Relaxed structures: F-43m GaP(110) on P63mc AlN(11-20)

4 cells of GaP(110) on 3 of AlN(11-20), with [001] along [1-100]; the film is strained by −1.1% and −3.0% in the plane and +1.1% along its normal. The learned potential PET-MAD placed the film on the substrate, for up to three pairs of terminations. DFT then relaxed up to 6 Å on each side of the interface, with the rest of the substrate held and the rest of the film rigid, and the same atoms of each slab alone.

The strained slab of F-43m GaP(110) alone (40 Ga and 40 P atoms), relaxed in r2SCAN+rVV10:
80
Lattice="0 5.3721 0 -14.9154 0 0 0 0 32" pbc="T T F"
P -14.025 4.481 7.042
P -10.297 4.481 7.042
P -6.568 4.481 7.042
P -2.839 4.481 7.042
Ga -12.16 0.269 7.665
Ga -8.432 0.269 7.666
Ga -4.703 0.269 7.665
Ga -0.974 0.269 7.666
Ga -14.021 3.343 9.127
Ga -10.292 3.343 9.127
Ga -6.563 3.343 9.127
Ga -2.834 3.343 9.127
P -12.158 1.964 9.232
P -8.429 1.964 9.233
P -4.7 1.964 9.233
P -0.971 1.964 9.233
P -14.021 4.63 11.128
P -10.292 4.629 11.128
P -6.563 4.629 11.128
P -2.834 4.63 11.128
Ga -12.155 0.638 11.173
Ga -8.426 0.638 11.173
Ga -4.697 0.638 11.173
Ga -0.968 0.638 11.173
P -12.156 1.966 13.086
P -8.427 1.966 13.086
P -4.698 1.966 13.086
P -0.969 1.966 13.086
Ga -14.02 3.341 13.086
Ga -10.291 3.341 13.086
Ga -6.562 3.341 13.086
Ga -2.833 3.341 13.086
Ga -12.155 0.655 15.028
Ga -8.427 0.655 15.028
Ga -4.698 0.655 15.028
Ga -0.969 0.655 15.028
P -14.02 4.652 15.028
P -10.291 4.652 15.028
P -6.562 4.652 15.028
P -2.833 4.652 15.028
P -12.156 1.966 16.97
P -8.427 1.966 16.97
P -4.698 1.966 16.97
P -0.969 1.966 16.97
Ga -14.02 3.341 16.97
Ga -10.291 3.341 16.97
Ga -6.562 3.341 16.97
Ga -2.833 3.341 16.97
Ga -12.155 0.655 18.912
Ga -8.427 0.655 18.912
Ga -4.698 0.655 18.912
Ga -0.969 0.655 18.912
P -14.02 4.652 18.912
P -10.291 4.652 18.912
P -6.562 4.652 18.912
P -2.833 4.652 18.912
Ga -14.019 3.324 20.824
Ga -10.29 3.324 20.824
Ga -6.562 3.324 20.824
Ga -2.833 3.324 20.824
P -12.157 1.943 20.87
P -8.428 1.943 20.87
P -4.699 1.943 20.87
P -0.97 1.943 20.87
P -14.022 4.652 22.763
P -10.293 4.652 22.763
P -6.564 4.652 22.763
P -2.835 4.652 22.763
Ga -12.156 0.659 22.872
Ga -8.427 0.659 22.872
Ga -4.698 0.659 22.872
Ga -0.969 0.659 22.872
Ga -14.024 2.959 24.332
Ga -10.295 2.959 24.332
Ga -6.566 2.959 24.332
Ga -2.838 2.959 24.332
P -12.16 1.797 24.958
P -8.431 1.797 24.958
P -4.703 1.797 24.958
P -0.974 1.797 24.958
